Relaxed crystal structures

MgIn (P4/mmm), relaxed in PBE:
{"group": "P4/mmm", "cell": {"a": 3.278, "c": 4.388}, "sites": [["Mg", "1a", 0, 0, 0], ["In", "1d", 0.5, 0.5, 0.5]]}

MgIn3 (Pm-3m), relaxed in PBE:
{"group": "Pm-3m", "cell": {"a": 4.666}, "sites": [["Mg", "1a", 0, 0, 0], ["In", "3c", 0, 0.5, 0.5]]}

Mg3Bi2 (P-3m1), relaxed in PBE:
{"group": "P-3m1", "cell": {"a": 4.714, "c": 7.44}, "sites": [["Mg", "1a", 0, 0, 0], ["Mg", "2d", "1/3", "2/3", 0.6275], ["Bi", "2d", "1/3", "2/3", 0.2201]]}

MgIn3 (I4/mmm), relaxed in PBE:
{"group": "I4/mmm", "cell": {"a": 4.658, "c": 9.384}, "sites": [["Mg", "2a", 0, 0, 0], ["In", "2b", 0, 0, 0.5], ["In", "4d", 0, 0.5, 0.25]]}

MgIn3 (P4/mmm), relaxed in PBE:
{"group": "P4/mmm", "cell": {"a": 3.327, "c": 9.272}, "sites": [["Mg", "1a", 0, 0, 0], ["In", "2h", 0.5, 0.5, 0.2328], ["In", "1b", 0, 0, 0.5]]}

Mg2Ga5 (I4/mmm), relaxed in PBE:
{"group": "I4/mmm", "cell": {"a": 8.687, "c": 7.189}, "sites": [["Mg", "8h", 0.2994, 0.2994, 0], ["Ga", "4e", 0, 0, 0.2926], ["Ga", "16n", 0, 0.2976, 0.1815]]}

MgIn3 (P63/mmc), relaxed in PBE:
{"group": "P6_3/mmc", "cell": {"a": 6.534, "c": 5.562}, "sites": [["Mg", "2c", "1/3", "2/3", 0.25], ["In", "6h", 0.8326, 0.6652, 0.25]]}

In (P63/mmc), no spin, relaxed in PBE:
{"group": "P6_3/mmc", "cell": {"a": 3.376, "c": 5.619}, "sites": [["In", "2c", "1/3", "2/3", 0.25]]}

MgIn3 (R-3m), relaxed in PBE:
{"group": "R-3m", "cell": {"a": 6.607, "c": 24.356}, "sites": [["Mg", "3a", 0, 0, 0], ["Mg", "6c", 0, 0, 0.224], ["In", "9e", 0.5, 0, 0], ["In", "18h", 0.5022, 0.4978, 0.2219]]}

Mg3In (R-3m), relaxed in PBE:
{"group": "R-3m", "cell": {"a": 6.389, "c": 30.961}, "sites": [["In", "6c", 0, 0, 0.1255], ["In", "6c", 0, 0, 0.2908], ["Mg", "18h", 0.4994, 0.5006, 0.125], ["Mg", "18h", 0.4998, 0.5002, 0.2918]]}

MgIn3 (Pmmn), relaxed in PBE:
{"group": "Pmmn", "origin": 2, "cell": {"a": 6.603, "b": 5.478, "c": 5.698}, "sites": [["Mg", "2a", 0.25, 0.25, 0.3309], ["In", "2b", 0.25, 0.75, 0.6538], ["In", "4f", 0.0031, 0.25, 0.8351]]}

MgIn3 (R-3m), relaxed in PBE:
{"group": "R-3m", "cell": {"a": 6.584, "c": 40.94}, "sites": [["Mg", "3a", 0, 0, 0], ["Mg", "6c", 0, 0, 0.1331], ["Mg", "6c", 0, 0, 0.2672], ["In", "9e", 0.5, 0, 0], ["In", "18h", 0.5014, 0.4986, 0.1332], ["In", "18h", 0.5015, 0.4985, 0.2668]]}
